Relaxed structures: Fm-3m VN(100) on R-3m RbErS2(0001)

10 cells of VN(100) on 6 of RbErS2(0001), with [001] along [1-210]; the film is strained by +1.4% and −2.4% in the plane and +0.6% along its normal. The learned potential PET-MAD placed the film on the substrate, for up to three pairs of terminations. DFT then relaxed up to 6 Å on each side of the interface, with the rest of the substrate held and the rest of the film rigid, and the same atoms of each slab alone.

The interface (18 Er, 60 N, 18 Rb, 36 S and 60 V atoms), relaxed in r2SCAN+rVV10:
192
Lattice="-7.9986 0 0 -1.9996 -10.3904 0 0 0 50.4" pbc="T T F"
Rb -8.021 -6.94 7.248
Rb -2.022 -3.477 7.248
Rb -4.022 -0.013 7.248
S -6.006 -8.083 9.311
S -2.001 -8.079 9.332
S -8.005 -4.62 9.311
S -4.001 -4.616 9.332
S -6 -1.152 9.332
S -2.006 -1.156 9.311
Er -8.02 -9.246 10.825
Er -3.989 -9.231 10.79
Er -5.989 -5.767 10.79
Er -2.021 -5.783 10.825
Er -7.989 -2.304 10.79
Er -4.021 -2.319 10.825
S -5.99 -10.382 12.31
S -7.989 -6.919 12.31
S -4.014 -6.933 12.31
S -6.014 -3.469 12.31
S -1.99 -3.455 12.31
S -0.015 -0.006 12.31
Rb -5.999 -8.082 14.628
Rb -2 -8.082 14.628
Rb -7.999 -4.618 14.628
Rb -3.999 -4.618 14.628
Rb -5.999 -1.154 14.628
Rb -2 -1.154 14.628
S -7.999 -9.236 16.972
S -3.999 -9.236 16.972
S -5.999 -5.772 16.972
S -2 -5.772 16.972
S -7.999 -2.309 16.972
S -3.999 -2.309 16.972
Er -7.999 -6.927 18.433
Er -3.999 -6.927 18.433
Er -5.999 -3.463 18.433
Er -2 -3.463 18.433
Er -3.999 0 18.433
Er 0 0 18.433
S -5.999 -8.082 19.893
S -2 -8.082 19.893
S -7.999 -4.618 19.893
S -3.999 -4.618 19.893
S -5.999 -1.154 19.893
S -2 -1.154 19.893
Rb -7.999 -9.236 22.237
Rb -3.999 -9.236 22.237
Rb -5.999 -5.772 22.237
Rb -2 -5.772 22.237
Rb -7.999 -2.309 22.237
Rb -3.999 -2.309 22.237
S -9.99 -10.384 24.58
S -8.007 -6.931 24.581
S -3.99 -6.921 24.582
S -5.99 -3.461 24.58
S -2.008 -3.468 24.581
S -4.005 -0.004 24.578
Er -5.982 -8.072 26.043
Er -7.983 -4.607 26.044
Er -1.983 -1.144 26.044
Er -2.016 -8.09 26.071
Er -4.016 -4.624 26.073
Er -6.013 -1.164 26.067
S -7.992 -9.239 27.49
S -4.001 -9.235 27.497
S -6 -5.772 27.496
S -1.997 -5.766 27.499
S -7.997 -2.307 27.491
S -3.994 -2.302 27.497
Rb -5.995 -10.381 29.61
Rb -8.002 -6.944 29.586
Rb -1.988 -3.452 29.604
N -6.009 -8.49 32.636
N -8.002 -6.488 32.637
N -3.999 -6.498 32.64
N -5.991 -0.191 32.557
N -2.003 -0.16 32.555
N -1.991 -8.49 32.678
N -6 -4.295 32.687
N -2 -4.3 32.664
N -8.008 -2.276 32.703
N -3.991 -2.269 32.705
V -8 -8.633 32.917
V -4.001 -8.575 32.893
V -5.986 -6.326 32.934
V -2.014 -6.329 32.94
V -4.013 -4.488 32.945
V -6.004 -2.146 32.915
V -1.997 -2.11 32.946
V -7.987 -4.467 32.952
V -7.998 -0.158 32.95
V -3.995 -0.148 32.987
V -6.002 -8.656 34.728
V -1.995 -8.664 34.743
V -3.996 -6.354 34.749
V -8 -6.34 34.737
V -6 -0.25 34.742
V -2.005 -0.262 34.74
N -7.997 -8.514 34.829
N -3.999 -8.512 34.815
N -5.998 -6.554 34.834
N -1.997 -6.552 34.841
V -6.003 -4.504 34.778
V -1.996 -4.506 34.754
N -6 -2.342 34.827
N -1.999 -2.348 34.848
V -8 -2.163 34.768
V -3.995 -2.178 34.776
N -8 -4.292 34.876
N -3.999 -4.3 34.872
N -8.002 -0.22 34.917
N -4.002 -0.222 34.934
N -5.995 -8.48 36.836
N -1.997 -8.481 36.843
N -8.002 -6.384 36.85
N -4.003 -6.384 36.849
N -5.998 -4.381 36.87
N -1.999 -4.381 36.867
N -8.002 -2.205 36.866
N -4.006 -2.204 36.868
N -5.997 -0.207 36.864
N -1.996 -0.206 36.865
V -7.994 -8.396 37.011
V -3.992 -8.395 37.013
V -6.009 -6.448 36.971
V -2.006 -6.441 36.975
V -8.002 -4.2 37.011
V -4 -4.202 37.008
V -6.008 -2.289 36.989
V -2.01 -2.295 36.981
V -7.999 -0.047 37.041
V -3.998 -0.04 37.041
N -7.993 -8.714 38.934
V -5.993 -8.714 38.934
N -3.993 -8.714 38.934
V -1.994 -8.714 38.934
V -7.993 -6.636 38.934
N -5.993 -6.636 38.934
V -3.993 -6.636 38.934
N -1.994 -6.636 38.934
N -7.993 -4.558 38.934
V -5.993 -4.558 38.934
N -3.993 -4.558 38.934
V -1.994 -4.558 38.934
V -7.993 -2.48 38.934
N -5.993 -2.48 38.934
V -3.993 -2.48 38.934
N -1.994 -2.48 38.934
N -7.993 -0.402 38.934
V -5.993 -0.402 38.934
N -3.993 -0.402 38.934
V -1.994 -0.402 38.934
N -5.991 -8.715 40.971
N -1.991 -8.715 40.971
N -7.991 -6.636 40.971
N -3.991 -6.636 40.971
N -5.991 -4.558 40.971
N -1.992 -4.558 40.971
N -7.99 -2.48 40.971
N -3.991 -2.48 40.971
N -5.991 -0.402 40.971
N -1.992 -0.402 40.971
V -7.992 -8.715 41.091
V -3.993 -8.715 41.091
V -5.992 -6.637 41.091
V -1.993 -6.637 41.091
V -7.992 -4.559 41.091
V -3.993 -4.559 41.091
V -5.992 -2.481 41.091
V -1.993 -2.481 41.091
V -7.992 -0.403 41.091
V -3.993 -0.403 41.091
V -5.994 -8.717 42.894
V -1.995 -8.717 42.894
V -7.994 -6.639 42.894
V -3.994 -6.639 42.894
V -5.994 -4.561 42.894
V -1.995 -4.561 42.894
V -7.994 -2.483 42.894
V -3.994 -2.483 42.894
V -5.994 -0.404 42.894
V -1.995 -0.404 42.894
N -7.99 -8.713 43.148
N -3.991 -8.713 43.148
N -5.991 -6.635 43.148
N -1.991 -6.635 43.148
N -7.99 -4.557 43.148
N -3.991 -4.557 43.148
N -5.991 -2.479 43.148
N -1.991 -2.479 43.148
N -7.99 -0.401 43.148
N -3.991 -0.401 43.148

The strained slab of Fm-3m VN(100) alone (60 N and 60 V atoms), relaxed in r2SCAN+rVV10:
120
Lattice="-7.9986 0 0 -1.9996 -10.3904 0 0 0 24" pbc="T T F"
N -7.969 -6.488 6.748
N -3.968 -6.491 6.746
N -5.964 -0.165 6.673
N -1.965 -0.161 6.674
N -5.968 -8.477 6.78
N -1.966 -8.48 6.788
N -5.967 -4.289 6.791
N -1.969 -4.288 6.79
N -7.967 -2.265 6.825
N -3.968 -2.264 6.832
V -7.966 -8.592 7.006
V -3.97 -8.578 7.006
V -5.971 -6.319 7.04
V -1.966 -6.317 7.041
V -5.97 -2.119 7.031
V -1.967 -2.121 7.032
V -7.967 -4.474 7.051
V -3.969 -4.48 7.05
V -7.965 -0.143 7.067
V -3.962 -0.138 7.066
V -5.965 -8.662 8.838
V -1.963 -8.662 8.841
V -7.966 -6.331 8.845
V -3.967 -6.335 8.846
V -1.972 -0.255 8.841
V -5.972 -0.248 8.841
N -7.965 -8.505 8.928
N -3.966 -8.505 8.928
N -5.966 -6.548 8.944
N -1.966 -6.548 8.945
V -5.965 -4.498 8.873
V -1.966 -4.499 8.871
N -5.967 -2.338 8.945
N -1.968 -2.341 8.947
V -7.966 -2.147 8.868
V -3.964 -2.146 8.87
N -7.966 -4.282 8.982
N -3.967 -4.285 8.981
N -7.971 -0.211 9.034
N -3.971 -0.211 9.033
N -5.962 -8.474 10.947
N -1.962 -8.473 10.948
N -7.969 -6.376 10.956
N -3.97 -6.376 10.955
N -5.965 -4.374 10.977
N -1.966 -4.374 10.976
N -7.971 -2.198 10.974
N -3.972 -2.198 10.975
N -5.965 -0.199 10.972
N -1.966 -0.199 10.972
V -7.957 -8.385 11.121
V -3.957 -8.384 11.121
V -5.976 -6.438 11.076
V -1.977 -6.435 11.077
V -7.968 -4.193 11.117
V -3.969 -4.194 11.117
V -5.978 -2.283 11.091
V -1.979 -2.284 11.091
V -7.97 -0.035 11.15
V -3.971 -0.034 11.151
N -7.963 -8.71 13.041
V -5.964 -8.71 13.041
N -3.964 -8.71 13.041
V -1.964 -8.71 13.041
V -7.963 -6.632 13.041
N -5.964 -6.632 13.041
V -3.964 -6.632 13.041
N -1.964 -6.632 13.041
N -7.963 -4.554 13.041
V -5.964 -4.554 13.041
N -3.964 -4.554 13.041
V -1.964 -4.554 13.041
V -7.963 -2.476 13.041
N -5.964 -2.476 13.041
V -3.964 -2.476 13.041
N -1.964 -2.476 13.041
N -7.963 -0.398 13.041
V -5.964 -0.398 13.041
N -3.964 -0.398 13.041
V -1.965 -0.398 13.041
N -5.962 -8.711 15.078
N -1.962 -8.711 15.078
N -7.961 -6.633 15.078
N -3.962 -6.633 15.078
N -5.962 -4.554 15.078
N -1.962 -4.554 15.078
N -7.961 -2.477 15.078
N -3.962 -2.477 15.078
N -5.962 -0.398 15.078
N -1.962 -0.398 15.078
V -7.963 -8.711 15.198
V -3.963 -8.711 15.198
V -5.963 -6.633 15.198
V -1.964 -6.633 15.198
V -7.963 -4.555 15.198
V -3.963 -4.555 15.198
V -5.963 -2.477 15.198
V -1.964 -2.477 15.198
V -7.963 -0.399 15.198
V -3.963 -0.399 15.198
V -5.965 -8.713 17.001
V -1.966 -8.713 17.001
V -7.965 -6.635 17.001
V -3.965 -6.635 17.001
V -5.965 -4.557 17.001
V -1.966 -4.557 17.001
V -7.965 -2.479 17.001
V -3.965 -2.479 17.001
V -5.965 -0.401 17.001
V -1.966 -0.401 17.001
N -7.961 -8.71 17.256
N -3.962 -8.71 17.256
N -5.961 -6.631 17.256
N -1.962 -6.631 17.256
N -7.961 -4.553 17.256
N -3.962 -4.553 17.256
N -5.961 -2.475 17.256
N -1.962 -2.475 17.256
N -7.961 -0.397 17.256
N -3.962 -0.397 17.256
